Relaxed structures from a DFT study of the Si adatom on Si-terminated MnP-type PdSi(100)

They can include metastable forms and reference structures, such as a clean host or a free molecule. Learned potentials proposed many of the starting structures, and made any amorphous part.

The clean face (8 Pd and 7 Si atoms), relaxed in r2SCAN with the first 7 atoms held:
15
Lattice="3.45 0 0 0 6.1305 0 0 0 24" pbc="T T F"
Pd 0.863 1.894 6.533
Pd 2.587 4.237 6.5
Si 0.863 5.688 7.499
Si 2.587 2.622 8.326
Pd 0.863 1.171 9.325
Pd 2.587 4.959 9.292
Si 0.863 3.508 10.29
Si 2.587 0.412 11.172
Pd 0.863 1.884 12.085
Pd 2.587 4.209 12.082
Si 0.863 5.691 13.154
Si 2.587 2.609 13.987
Pd 0.863 1.265 14.881
Pd 2.587 4.95 14.878
Si 0.863 3.52 15.792

A slab (48 Pd and 42 Si atoms), relaxed in r2SCAN with the first 42 atoms held:
90
Lattice="10.3501 -6.1305 0 10.3501 6.1305 0 0 0 24" pbc="T T F"
Pd 7.763 -4.237 6.533
Pd 11.213 -4.237 6.533
Pd 6.038 -1.894 6.5
Pd 9.488 -1.894 6.5
Pd 12.938 -1.894 6.5
Pd 16.388 -1.894 6.5
Pd 4.313 1.894 6.533
Pd 7.763 1.894 6.533
Pd 11.213 1.894 6.533
Pd 14.663 1.894 6.533
Pd 9.488 4.237 6.5
Pd 12.938 4.237 6.5
Si 0.862 -0.443 7.499
Si 4.313 -0.443 7.499
Si 7.763 -0.443 7.499
Si 11.213 -0.443 7.499
Si 14.663 -0.443 7.499
Si 18.113 -0.443 7.499
Si 6.038 -3.508 8.326
Si 9.488 -3.508 8.326
Si 12.938 -3.508 8.326
Si 6.038 2.622 8.326
Si 9.488 2.622 8.326
Si 12.938 2.622 8.326
Pd 11.213 -4.959 9.325
Pd 2.587 -1.171 9.292
Pd 6.038 -1.171 9.292
Pd 9.488 -1.171 9.292
Pd 12.938 -1.171 9.292
Pd 16.388 -1.171 9.292
Pd 4.313 1.171 9.325
Pd 7.763 1.171 9.325
Pd 11.213 1.171 9.325
Pd 14.663 1.171 9.325
Pd 18.113 1.171 9.325
Pd 9.488 4.959 9.292
Si 7.763 -2.622 10.29
Si 11.213 -2.622 10.29
Si 14.663 -2.622 10.29
Si 7.763 3.508 10.29
Si 11.213 3.508 10.29
Si 14.663 3.508 10.29
Si 2.587 0.411 11.171
Si 6.038 0.411 11.171
Si 9.488 0.411 11.171
Si 12.938 0.411 11.171
Si 16.388 0.411 11.171
Si 19.838 0.411 11.171
Pd 7.763 -4.244 12.083
Pd 11.213 -4.244 12.083
Pd 6.038 -1.923 12.077
Pd 9.488 -1.923 12.077
Pd 12.938 -1.923 12.077
Pd 16.388 -1.923 12.077
Pd 4.313 1.887 12.083
Pd 7.763 1.887 12.083
Pd 11.213 1.887 12.083
Pd 14.663 1.887 12.083
Pd 9.488 4.207 12.077
Pd 12.938 4.207 12.077
Si 0.863 -0.437 13.137
Si 4.313 -0.437 13.137
Si 7.763 -0.437 13.137
Si 11.213 -0.437 13.137
Si 14.663 -0.437 13.137
Si 18.113 -0.437 13.137
Si 6.038 -3.523 13.975
Si 9.488 -3.523 13.975
Si 12.938 -3.523 13.975
Si 6.038 2.607 13.975
Si 9.488 2.607 13.975
Si 12.938 2.607 13.975
Pd 11.213 -4.866 14.872
Pd 2.587 -1.181 14.866
Pd 6.038 -1.181 14.866
Pd 9.488 -1.181 14.866
Pd 12.938 -1.181 14.866
Pd 16.388 -1.181 14.866
Pd 4.313 1.264 14.872
Pd 7.763 1.264 14.872
Pd 11.213 1.264 14.872
Pd 14.663 1.264 14.872
Pd 18.113 1.264 14.872
Pd 9.488 4.95 14.866
Si 7.763 -2.608 15.777
Si 11.213 -2.608 15.777
Si 14.663 -2.608 15.777
Si 7.763 3.523 15.777
Si 11.213 3.523 15.777
Si 14.663 3.523 15.777

A slab (48 Pd and 43 Si atoms), relaxed in r2SCAN with the first 42 atoms held:
91
Lattice="10.3501 -6.1305 0 10.3501 6.1305 0 0 0 24" pbc="T T F"
Pd 7.763 -4.237 6.533
Pd 11.213 -4.237 6.533
Pd 6.038 -1.894 6.5
Pd 9.488 -1.894 6.5
Pd 12.938 -1.894 6.5
Pd 16.388 -1.894 6.5
Pd 4.313 1.894 6.533
Pd 7.763 1.894 6.533
Pd 11.213 1.894 6.533
Pd 14.663 1.894 6.533
Pd 9.488 4.237 6.5
Pd 12.938 4.237 6.5
Si 0.862 -0.443 7.499
Si 4.313 -0.443 7.499
Si 7.763 -0.443 7.499
Si 11.213 -0.443 7.499
Si 14.663 -0.443 7.499
Si 18.113 -0.443 7.499
Si 6.038 -3.508 8.326
Si 9.488 -3.508 8.326
Si 12.938 -3.508 8.326
Si 6.038 2.622 8.326
Si 9.488 2.622 8.326
Si 12.938 2.622 8.326
Pd 11.213 -4.959 9.325
Pd 2.587 -1.171 9.292
Pd 6.038 -1.171 9.292
Pd 9.488 -1.171 9.292
Pd 12.938 -1.171 9.292
Pd 16.388 -1.171 9.292
Pd 4.313 1.171 9.325
Pd 7.763 1.171 9.325
Pd 11.213 1.171 9.325
Pd 14.663 1.171 9.325
Pd 18.113 1.171 9.325
Pd 9.488 4.959 9.292
Si 7.763 -2.622 10.29
Si 11.213 -2.622 10.29
Si 14.663 -2.622 10.29
Si 7.763 3.508 10.29
Si 11.213 3.508 10.29
Si 14.663 3.508 10.29
Si 9.494 0.433 11.144
Si 16.385 0.442 11.138
Si 2.596 0.416 11.162
Si 6.045 0.409 11.168
Si 12.913 0.39 11.189
Si 19.859 0.402 11.179
Pd 9.462 -1.905 11.989
Pd 16.422 -1.911 12
Pd 7.759 -4.248 12.088
Pd 11.235 -4.246 12.088
Pd 6.026 -1.938 12.097
Pd 4.312 1.89 12.092
Pd 7.793 1.893 12.084
Pd 11.222 1.87 12.102
Pd 14.631 1.887 12.104
Pd 9.52 4.213 12.122
Pd 12.918 4.238 12.083
Pd 12.947 -1.909 12.177
Si 14.709 -0.43 13.026
Si 7.712 -0.423 13.105
Si 18.149 -0.415 13.12
Si 11.141 -0.479 13.176
Si 0.85 -0.435 13.241
Si 4.34 -0.441 13.174
Si 9.503 -3.448 13.839
Si 6.026 2.682 13.901
Si 13.039 -3.711 13.967
Si 6.104 -3.6 14.015
Si 12.915 2.628 13.95
Si 9.437 2.566 14.056
Pd 16.397 -1.088 14.731
Pd 9.31 -1.116 14.779
Pd 11.157 -4.825 14.905
Pd 6.074 -1.253 14.917
Pd 2.643 -1.192 14.894
Pd 4.471 1.235 14.931
Pd 14.61 1.204 14.869
Pd 7.662 1.261 14.881
Pd 11.222 1.251 14.884
Pd 18.287 1.256 14.902
Pd 9.373 4.882 14.927
Pd 11.98 -1.891 15.03
Si 14.081 -1.026 15.67
Si 14.678 3.442 15.783
Si 11.212 3.545 15.764
Si 7.74 -2.642 15.89
Si 7.588 3.494 15.899
Si 10.028 -3.113 16.267
Si 15.539 -2.944 16.305

A slab (48 Pd and 43 Si atoms), relaxed in r2SCAN with the first 42 atoms held:
91
Lattice="10.3501 -6.1305 0 10.3501 6.1305 0 0 0 24" pbc="T T F"
Pd 7.763 -4.237 6.533
Pd 11.213 -4.237 6.533
Pd 6.038 -1.894 6.5
Pd 9.488 -1.894 6.5
Pd 12.938 -1.894 6.5
Pd 16.388 -1.894 6.5
Pd 4.313 1.894 6.533
Pd 7.763 1.894 6.533
Pd 11.213 1.894 6.533
Pd 14.663 1.894 6.533
Pd 9.488 4.237 6.5
Pd 12.938 4.237 6.5
Si 0.862 -0.443 7.499
Si 4.313 -0.443 7.499
Si 7.763 -0.443 7.499
Si 11.213 -0.443 7.499
Si 14.663 -0.443 7.499
Si 18.113 -0.443 7.499
Si 6.038 -3.508 8.326
Si 9.488 -3.508 8.326
Si 12.938 -3.508 8.326
Si 6.038 2.622 8.326
Si 9.488 2.622 8.326
Si 12.938 2.622 8.326
Pd 11.213 -4.959 9.325
Pd 2.587 -1.171 9.292
Pd 6.038 -1.171 9.292
Pd 9.488 -1.171 9.292
Pd 12.938 -1.171 9.292
Pd 16.388 -1.171 9.292
Pd 4.313 1.171 9.325
Pd 7.763 1.171 9.325
Pd 11.213 1.171 9.325
Pd 14.663 1.171 9.325
Pd 18.113 1.171 9.325
Pd 9.488 4.959 9.292
Si 7.763 -2.622 10.29
Si 11.213 -2.622 10.29
Si 14.663 -2.622 10.29
Si 7.763 3.508 10.29
Si 11.213 3.508 10.29
Si 14.663 3.508 10.29
Si 16.384 0.436 11.143
Si 2.587 0.412 11.174
Si 6.024 0.418 11.169
Si 9.487 0.412 11.163
Si 12.941 0.416 11.161
Si 19.862 0.415 11.171
Pd 16.379 -1.904 12.012
Pd 11.223 -4.256 12.105
Pd 7.762 -4.248 12.082
Pd 6.046 -1.924 12.071
Pd 9.454 -1.935 12.068
Pd 12.938 -1.908 12.094
Pd 4.285 1.906 12.101
Pd 7.774 1.878 12.077
Pd 11.231 1.884 12.078
Pd 14.661 1.877 12.116
Pd 9.528 4.197 12.094
Pd 12.922 4.213 12.08
Si 18.166 -0.402 13.043
Si 14.661 -0.474 13.136
Si 4.315 -0.396 13.125
Si 11.15 -0.396 13.055
Si 0.866 -0.476 13.219
Si 7.754 -0.472 13.173
Si 6.041 2.657 13.89
Si 9.545 -3.556 13.979
Si 6.011 -3.535 13.981
Si 9.39 2.593 14.015
Si 12.973 2.596 13.976
Si 13.037 -3.446 14.092
Pd 16.569 -1.135 14.735
Pd 9.575 -1.179 14.848
Pd 12.66 -1.122 14.85
Pd 11.309 -4.903 14.89
Pd 2.715 -1.194 14.882
Pd 5.962 -1.217 14.873
Pd 14.667 1.142 14.933
Pd 7.674 1.2 14.879
Pd 4.419 1.295 14.915
Pd 11.178 1.339 14.86
Pd 18.125 1.302 14.863
Pd 9.346 4.933 14.88
Si 7.788 -2.555 15.708
Si 11.215 3.633 15.677
Si 11.175 -2.705 15.842
Si 14.681 3.413 15.843
Si 7.717 3.448 15.897
Si 14.61 -0.972 16.126
Si 5.41 3.024 16.376

A slab (48 Pd and 43 Si atoms), relaxed in r2SCAN with the first 42 atoms held:
91
Lattice="10.3501 -6.1305 0 10.3501 6.1305 0 0 0 24" pbc="T T F"
Pd 7.763 -4.237 6.533
Pd 11.213 -4.237 6.533
Pd 6.038 -1.894 6.5
Pd 9.488 -1.894 6.5
Pd 12.938 -1.894 6.5
Pd 16.388 -1.894 6.5
Pd 4.313 1.894 6.533
Pd 7.763 1.894 6.533
Pd 11.213 1.894 6.533
Pd 14.663 1.894 6.533
Pd 9.488 4.237 6.5
Pd 12.938 4.237 6.5
Si 0.862 -0.443 7.499
Si 4.313 -0.443 7.499
Si 7.763 -0.443 7.499
Si 11.213 -0.443 7.499
Si 14.663 -0.443 7.499
Si 18.113 -0.443 7.499
Si 6.038 -3.508 8.326
Si 9.488 -3.508 8.326
Si 12.938 -3.508 8.326
Si 6.038 2.622 8.326
Si 9.488 2.622 8.326
Si 12.938 2.622 8.326
Pd 11.213 -4.959 9.325
Pd 2.587 -1.171 9.292
Pd 6.038 -1.171 9.292
Pd 9.488 -1.171 9.292
Pd 12.938 -1.171 9.292
Pd 16.388 -1.171 9.292
Pd 4.313 1.171 9.325
Pd 7.763 1.171 9.325
Pd 11.213 1.171 9.325
Pd 14.663 1.171 9.325
Pd 18.113 1.171 9.325
Pd 9.488 4.959 9.292
Si 7.763 -2.622 10.29
Si 11.213 -2.622 10.29
Si 14.663 -2.622 10.29
Si 7.763 3.508 10.29
Si 11.213 3.508 10.29
Si 14.663 3.508 10.29
Si 16.384 0.428 11.143
Si 2.6 0.424 11.165
Si 6.037 0.423 11.165
Si 9.501 0.424 11.164
Si 12.927 0.418 11.151
Si 19.839 0.412 11.175
Pd 9.483 -1.918 12.017
Pd 12.914 -1.919 12.037
Pd 7.74 -4.253 12.079
Pd 11.217 -4.243 12.096
Pd 6.029 -1.918 12.086
Pd 16.404 -1.905 12.069
Pd 4.322 1.892 12.105
Pd 7.779 1.882 12.085
Pd 11.228 1.879 12.09
Pd 14.643 1.882 12.103
Pd 9.507 4.216 12.089
Pd 12.951 4.226 12.073
Si 18.127 -0.451 13.134
Si 0.888 -0.417 13.148
Si 7.752 -0.428 13.128
Si 14.656 -0.444 13.085
Si 11.183 -0.476 13.191
Si 4.324 -0.442 13.174
Si 9.543 -3.419 13.922
Si 6.1 -3.531 13.978
Si 12.898 -3.444 14.022
Si 9.505 2.597 13.994
Si 12.939 2.631 13.964
Si 5.973 2.656 14.011
Pd 13.021 -1.127 14.722
Pd 16.374 -1.15 14.846
Pd 9.386 -1.107 14.752
Pd 11.198 -4.868 14.879
Pd 2.561 -1.178 14.891
Pd 6.079 -1.208 14.887
Pd 18.204 1.234 14.85
Pd 4.264 1.253 14.883
Pd 7.716 1.3 14.866
Pd 11.237 1.261 14.871
Pd 14.682 1.253 14.897
Pd 9.516 4.949 14.881
Si 7.765 3.546 15.741
Si 14.648 3.54 15.749
Si 11.216 3.493 15.8
Si 7.807 -2.554 15.854
Si 14.602 -2.741 15.964
Si 9.618 -3.887 16.414
Si 14.598 -0.493 16.563

A slab (48 Pd and 43 Si atoms), relaxed in r2SCAN with the first 42 atoms held:
91
Lattice="10.3501 -6.1305 0 10.3501 6.1305 0 0 0 24" pbc="T T F"
Pd 7.763 -4.237 6.533
Pd 11.213 -4.237 6.533
Pd 6.038 -1.894 6.5
Pd 9.488 -1.894 6.5
Pd 12.938 -1.894 6.5
Pd 16.388 -1.894 6.5
Pd 4.313 1.894 6.533
Pd 7.763 1.894 6.533
Pd 11.213 1.894 6.533
Pd 14.663 1.894 6.533
Pd 9.488 4.237 6.5
Pd 12.938 4.237 6.5
Si 0.862 -0.443 7.499
Si 4.313 -0.443 7.499
Si 7.763 -0.443 7.499
Si 11.213 -0.443 7.499
Si 14.663 -0.443 7.499
Si 18.113 -0.443 7.499
Si 6.038 -3.508 8.326
Si 9.488 -3.508 8.326
Si 12.938 -3.508 8.326
Si 6.038 2.622 8.326
Si 9.488 2.622 8.326
Si 12.938 2.622 8.326
Pd 11.213 -4.959 9.325
Pd 2.587 -1.171 9.292
Pd 6.038 -1.171 9.292
Pd 9.488 -1.171 9.292
Pd 12.938 -1.171 9.292
Pd 16.388 -1.171 9.292
Pd 4.313 1.171 9.325
Pd 7.763 1.171 9.325
Pd 11.213 1.171 9.325
Pd 14.663 1.171 9.325
Pd 18.113 1.171 9.325
Pd 9.488 4.959 9.292
Si 7.763 -2.622 10.29
Si 11.213 -2.622 10.29
Si 14.663 -2.622 10.29
Si 7.763 3.508 10.29
Si 11.213 3.508 10.29
Si 14.663 3.508 10.29
Si 2.583 0.417 11.17
Si 6.037 0.409 11.172
Si 9.489 0.421 11.153
Si 12.937 0.421 11.153
Si 16.389 0.409 11.172
Si 19.843 0.418 11.17
Pd 7.754 -4.247 12.084
Pd 11.213 -4.229 12.094
Pd 6.018 -1.928 12.072
Pd 9.472 -1.91 12.065
Pd 12.953 -1.91 12.065
Pd 16.406 -1.928 12.072
Pd 4.321 1.884 12.084
Pd 7.774 1.877 12.087
Pd 11.213 1.888 12.105
Pd 14.652 1.877 12.087
Pd 9.49 4.212 12.068
Pd 12.935 4.212 12.068
Si 0.863 -0.434 13.146
Si 4.308 -0.438 13.142
Si 7.738 -0.447 13.128
Si 11.213 -0.448 13.092
Si 14.687 -0.447 13.129
Si 18.118 -0.438 13.141
Si 6.049 -3.538 13.964
Si 9.521 -3.48 13.989
Si 12.904 -3.48 13.989
Si 6.026 2.592 13.964
Si 9.484 2.618 13.968
Si 12.942 2.618 13.968
Pd 9.457 -1.167 14.847
Pd 12.968 -1.168 14.848
Pd 11.212 -4.889 14.878
Pd 2.604 -1.191 14.877
Pd 6.038 -1.178 14.87
Pd 16.387 -1.178 14.87
Pd 11.213 1.208 14.887
Pd 4.271 1.263 14.867
Pd 7.755 1.263 14.868
Pd 14.67 1.263 14.868
Pd 18.154 1.263 14.866
Pd 9.471 4.94 14.877
Si 7.743 -2.627 15.777
Si 14.683 -2.627 15.778
Si 7.749 3.511 15.772
Si 11.212 3.518 15.761
Si 14.676 3.511 15.772
Si 11.212 -2.772 16.004
Si 11.213 -0.503 16.557

A slab (48 Pd and 43 Si atoms), relaxed in r2SCAN with the first 42 atoms held:
91
Lattice="10.3501 -6.1305 0 10.3501 6.1305 0 0 0 24" pbc="T T F"
Pd 7.763 -4.237 6.533
Pd 11.213 -4.237 6.533
Pd 6.038 -1.894 6.5
Pd 9.488 -1.894 6.5
Pd 12.938 -1.894 6.5
Pd 16.388 -1.894 6.5
Pd 4.313 1.894 6.533
Pd 7.763 1.894 6.533
Pd 11.213 1.894 6.533
Pd 14.663 1.894 6.533
Pd 9.488 4.237 6.5
Pd 12.938 4.237 6.5
Si 0.862 -0.443 7.499
Si 4.313 -0.443 7.499
Si 7.763 -0.443 7.499
Si 11.213 -0.443 7.499
Si 14.663 -0.443 7.499
Si 18.113 -0.443 7.499
Si 6.038 -3.508 8.326
Si 9.488 -3.508 8.326
Si 12.938 -3.508 8.326
Si 6.038 2.622 8.326
Si 9.488 2.622 8.326
Si 12.938 2.622 8.326
Pd 11.213 -4.959 9.325
Pd 2.587 -1.171 9.292
Pd 6.038 -1.171 9.292
Pd 9.488 -1.171 9.292
Pd 12.938 -1.171 9.292
Pd 16.388 -1.171 9.292
Pd 4.313 1.171 9.325
Pd 7.763 1.171 9.325
Pd 11.213 1.171 9.325
Pd 14.663 1.171 9.325
Pd 18.113 1.171 9.325
Pd 9.488 4.959 9.292
Si 7.763 -2.622 10.29
Si 11.213 -2.622 10.29
Si 14.663 -2.622 10.29
Si 7.763 3.508 10.29
Si 11.213 3.508 10.29
Si 14.663 3.508 10.29
Si 9.462 0.417 11.138
Si 12.942 0.436 11.141
Si 16.417 0.446 11.13
Si 2.57 0.432 11.151
Si 6.04 0.394 11.185
Si 19.841 0.4 11.189
Pd 16.439 -1.913 12.008
Pd 12.921 4.232 12.023
Pd 7.759 -4.274 12.107
Pd 11.2 -4.223 12.094
Pd 6.066 -1.926 12.11
Pd 9.424 -1.923 12.084
Pd 4.298 1.905 12.084
Pd 7.782 1.867 12.106
Pd 11.194 1.879 12.082
Pd 14.68 1.892 12.092
Pd 9.471 4.2 12.121
Pd 12.955 -1.868 12.18
Si 11.12 -0.435 13.027
Si 4.308 -0.461 13.127
Si 14.778 -0.42 13.056
Si 7.75 -0.454 13.232
Si 18.125 -0.472 13.22
Si 0.846 -0.432 13.163
Si 6.026 2.645 13.828
Si 13.015 -3.645 13.949
Si 12.935 2.697 13.877
Si 9.592 -3.493 14.022
Si 9.45 2.506 14.065
Si 16.339 2.509 14.055
Pd 16.359 -1.234 14.802
Si 12.869 -0.794 14.757
Pd 11.364 1.203 14.83
Pd 11.255 -4.874 14.92
Pd 5.986 -1.274 14.91
Pd 2.577 -1.2 14.87
Pd 9.588 -1.193 14.887
Pd 4.461 1.167 14.867
Pd 7.579 1.233 14.939
Pd 14.457 1.172 14.859
Pd 18.211 1.27 14.887
Pd 9.556 4.903 14.919
Si 7.797 -2.59 15.722
Si 11.283 3.428 15.817
Si 14.591 3.435 15.831
Si 7.809 3.573 15.841
Pd 13.772 -2.558 15.938
Si 11.299 -2.653 15.996
Si 5.713 2.681 16.353

A slab (48 Pd and 43 Si atoms), relaxed in r2SCAN with the first 42 atoms held:
91
Lattice="10.3501 -6.1305 0 10.3501 6.1305 0 0 0 24" pbc="T T F"
Pd 7.763 -4.237 6.533
Pd 11.213 -4.237 6.533
Pd 6.038 -1.894 6.5
Pd 9.488 -1.894 6.5
Pd 12.938 -1.894 6.5
Pd 16.388 -1.894 6.5
Pd 4.313 1.894 6.533
Pd 7.763 1.894 6.533
Pd 11.213 1.894 6.533
Pd 14.663 1.894 6.533
Pd 9.488 4.237 6.5
Pd 12.938 4.237 6.5
Si 0.862 -0.443 7.499
Si 4.313 -0.443 7.499
Si 7.763 -0.443 7.499
Si 11.213 -0.443 7.499
Si 14.663 -0.443 7.499
Si 18.113 -0.443 7.499
Si 6.038 -3.508 8.326
Si 9.488 -3.508 8.326
Si 12.938 -3.508 8.326
Si 6.038 2.622 8.326
Si 9.488 2.622 8.326
Si 12.938 2.622 8.326
Pd 11.213 -4.959 9.325
Pd 2.587 -1.171 9.292
Pd 6.038 -1.171 9.292
Pd 9.488 -1.171 9.292
Pd 12.938 -1.171 9.292
Pd 16.388 -1.171 9.292
Pd 4.313 1.171 9.325
Pd 7.763 1.171 9.325
Pd 11.213 1.171 9.325
Pd 14.663 1.171 9.325
Pd 18.113 1.171 9.325
Pd 9.488 4.959 9.292
Si 7.763 -2.622 10.29
Si 11.213 -2.622 10.29
Si 14.663 -2.622 10.29
Si 7.763 3.508 10.29
Si 11.213 3.508 10.29
Si 14.663 3.508 10.29
Si 2.588 0.413 11.164
Si 6.046 0.407 11.166
Si 9.477 0.415 11.168
Si 12.938 0.446 11.154
Si 16.398 0.415 11.168
Si 19.829 0.406 11.166
Pd 12.938 -1.889 12.012
Pd 7.771 -4.264 12.092
Pd 11.196 -4.248 12.086
Pd 6.083 -1.915 12.086
Pd 9.481 -1.929 12.097
Pd 16.394 -1.929 12.097
Pd 4.329 1.882 12.086
Pd 7.755 1.867 12.092
Pd 11.198 1.906 12.081
Pd 14.678 1.906 12.081
Pd 9.442 4.216 12.086
Pd 12.938 4.216 12.079
Si 0.845 -0.453 13.114
Si 4.331 -0.453 13.114
Si 11.188 -0.411 13.102
Si 14.687 -0.411 13.102
Si 7.806 -0.455 13.199
Si 18.069 -0.456 13.199
Si 12.938 -3.43 13.877
Si 9.552 -3.561 14.006
Si 6.037 -3.527 13.971
Si 5.973 2.57 14.006
Si 9.488 2.604 13.971
Si 12.937 2.625 13.989
Pd 12.938 -1.091 14.755
Pd 11.334 -4.911 14.874
Pd 2.587 -1.185 14.888
Pd 6.015 -1.166 14.879
Pd 9.567 -1.242 14.905
Pd 16.308 -1.242 14.905
Pd 4.191 1.22 14.874
Pd 7.754 1.274 14.885
Pd 11.217 1.268 14.869
Pd 14.658 1.268 14.868
Pd 18.121 1.274 14.885
Pd 9.511 4.965 14.879
Si 7.746 -2.591 15.745
Si 7.778 3.54 15.745
Si 11.214 3.504 15.796
Si 14.661 3.504 15.795
Si 11.378 -2.574 15.86
Si 14.497 -2.574 15.861
Si 12.937 -4.315 16.667

A slab (48 Pd and 43 Si atoms), relaxed in r2SCAN with the first 42 atoms held:
91
Lattice="10.3501 -6.1305 0 10.3501 6.1305 0 0 0 24" pbc="T T F"
Pd 7.763 -4.237 6.533
Pd 11.213 -4.237 6.533
Pd 6.038 -1.894 6.5
Pd 9.488 -1.894 6.5
Pd 12.938 -1.894 6.5
Pd 16.388 -1.894 6.5
Pd 4.313 1.894 6.533
Pd 7.763 1.894 6.533
Pd 11.213 1.894 6.533
Pd 14.663 1.894 6.533
Pd 9.488 4.237 6.5
Pd 12.938 4.237 6.5
Si 0.862 -0.443 7.499
Si 4.313 -0.443 7.499
Si 7.763 -0.443 7.499
Si 11.213 -0.443 7.499
Si 14.663 -0.443 7.499
Si 18.113 -0.443 7.499
Si 6.038 -3.508 8.326
Si 9.488 -3.508 8.326
Si 12.938 -3.508 8.326
Si 6.038 2.622 8.326
Si 9.488 2.622 8.326
Si 12.938 2.622 8.326
Pd 11.213 -4.959 9.325
Pd 2.587 -1.171 9.292
Pd 6.038 -1.171 9.292
Pd 9.488 -1.171 9.292
Pd 12.938 -1.171 9.292
Pd 16.388 -1.171 9.292
Pd 4.313 1.171 9.325
Pd 7.763 1.171 9.325
Pd 11.213 1.171 9.325
Pd 14.663 1.171 9.325
Pd 18.113 1.171 9.325
Pd 9.488 4.959 9.292
Si 7.763 -2.622 10.29
Si 11.213 -2.622 10.29
Si 14.663 -2.622 10.29
Si 7.763 3.508 10.29
Si 11.213 3.508 10.29
Si 14.663 3.508 10.29
Si 9.486 0.44 11.138
Si 16.39 0.439 11.139
Si 2.588 0.418 11.16
Si 6.034 0.395 11.178
Si 12.938 0.407 11.166
Si 19.842 0.395 11.178
Pd 9.472 -1.91 12.001
Pd 16.403 -1.911 12.002
Pd 7.753 -4.24 12.099
Pd 11.215 -4.24 12.09
Pd 6.023 -1.942 12.115
Pd 4.311 1.89 12.09
Pd 7.772 1.89 12.099
Pd 11.22 1.87 12.091
Pd 14.657 1.871 12.091
Pd 9.502 4.189 12.114
Pd 12.938 4.24 12.058
Pd 12.939 -1.892 12.244
Si 7.726 -0.42 13.095
Si 11.126 -0.446 13.117
Si 14.752 -0.446 13.118
Si 18.151 -0.419 13.094
Si 0.807 -0.472 13.214
Si 4.367 -0.472 13.213
Si 12.939 -3.813 13.888
Si 9.514 -3.45 13.886
Si 6.013 2.678 13.887
Si 12.938 2.713 13.929
Si 9.435 2.49 14.071
Si 16.442 2.49 14.071
Pd 9.355 -1.096 14.761
Pd 16.525 -1.097 14.762
Pd 11.094 -4.926 14.917
Pd 6.237 -1.32 14.934
Pd 2.587 -1.164 14.875
Si 12.938 -0.801 14.889
Pd 4.432 1.202 14.918
Pd 7.591 1.232 14.902
Pd 11.372 1.225 14.851
Pd 14.506 1.226 14.851
Pd 18.288 1.234 14.901
Pd 9.289 4.81 14.934
Si 11.168 3.53 15.748
Si 14.708 3.531 15.748
Pd 12.941 -2.861 16.006
Si 7.985 -2.71 15.956
Si 7.545 3.419 15.956
Si 10.459 -2.891 16.156
Si 15.422 -2.893 16.157

A slab (48 Pd and 43 Si atoms), relaxed in r2SCAN with the first 42 atoms held:
91
Lattice="10.3501 -6.1305 0 10.3501 6.1305 0 0 0 24" pbc="T T F"
Pd 7.763 -4.237 6.533
Pd 11.213 -4.237 6.533
Pd 6.038 -1.894 6.5
Pd 9.488 -1.894 6.5
Pd 12.938 -1.894 6.5
Pd 16.388 -1.894 6.5
Pd 4.313 1.894 6.533
Pd 7.763 1.894 6.533
Pd 11.213 1.894 6.533
Pd 14.663 1.894 6.533
Pd 9.488 4.237 6.5
Pd 12.938 4.237 6.5
Si 0.862 -0.443 7.499
Si 4.313 -0.443 7.499
Si 7.763 -0.443 7.499
Si 11.213 -0.443 7.499
Si 14.663 -0.443 7.499
Si 18.113 -0.443 7.499
Si 6.038 -3.508 8.326
Si 9.488 -3.508 8.326
Si 12.938 -3.508 8.326
Si 6.038 2.622 8.326
Si 9.488 2.622 8.326
Si 12.938 2.622 8.326
Pd 11.213 -4.959 9.325
Pd 2.587 -1.171 9.292
Pd 6.038 -1.171 9.292
Pd 9.488 -1.171 9.292
Pd 12.938 -1.171 9.292
Pd 16.388 -1.171 9.292
Pd 4.313 1.171 9.325
Pd 7.763 1.171 9.325
Pd 11.213 1.171 9.325
Pd 14.663 1.171 9.325
Pd 18.113 1.171 9.325
Pd 9.488 4.959 9.292
Si 7.763 -2.622 10.29
Si 11.213 -2.622 10.29
Si 14.663 -2.622 10.29
Si 7.763 3.508 10.29
Si 11.213 3.508 10.29
Si 14.663 3.508 10.29
Si 2.591 0.436 11.144
Si 6.034 0.415 11.161
Si 9.488 0.412 11.163
Si 12.951 0.418 11.169
Si 16.388 0.411 11.174
Si 19.813 0.415 11.171
Pd 12.947 4.227 12.012
Pd 7.752 -4.256 12.105
Pd 11.214 -4.248 12.082
Pd 6.037 -1.909 12.094
Pd 9.521 -1.935 12.068
Pd 12.929 -1.923 12.071
Pd 16.403 -1.917 12.081
Pd 4.314 1.877 12.116
Pd 7.743 1.885 12.079
Pd 11.202 1.878 12.077
Pd 14.69 1.906 12.101
Pd 9.447 4.197 12.094
Si 0.809 -0.402 13.043
Si 4.314 -0.474 13.137
Si 7.825 -0.396 13.054
Si 14.66 -0.395 13.125
Si 11.221 -0.471 13.173
Si 18.109 -0.476 13.218
Si 12.934 2.657 13.89
Si 9.43 -3.556 13.979
Si 12.964 -3.535 13.98
Si 6.002 2.595 13.977
Si 9.585 2.593 14.015
Si 5.939 -3.446 14.092
Pd 2.406 -1.134 14.735
Pd 9.399 -1.179 14.848
Pd 11.2 -4.828 14.863
Pd 13.014 -1.217 14.873
Pd 16.26 -1.195 14.882
Pd 6.316 -1.123 14.85
Pd 4.306 1.143 14.933
Pd 11.301 1.2 14.879
Pd 18.017 1.227 14.89
Pd 7.797 1.339 14.86
Pd 14.556 1.296 14.915
Pd 9.628 4.934 14.88
Si 11.187 -2.553 15.707
Si 7.76 3.632 15.677
Si 7.8 -2.706 15.842
Si 14.644 -2.717 15.844
Si 11.258 3.449 15.897
Si 4.366 -0.972 16.126
Si 13.564 3.024 16.376
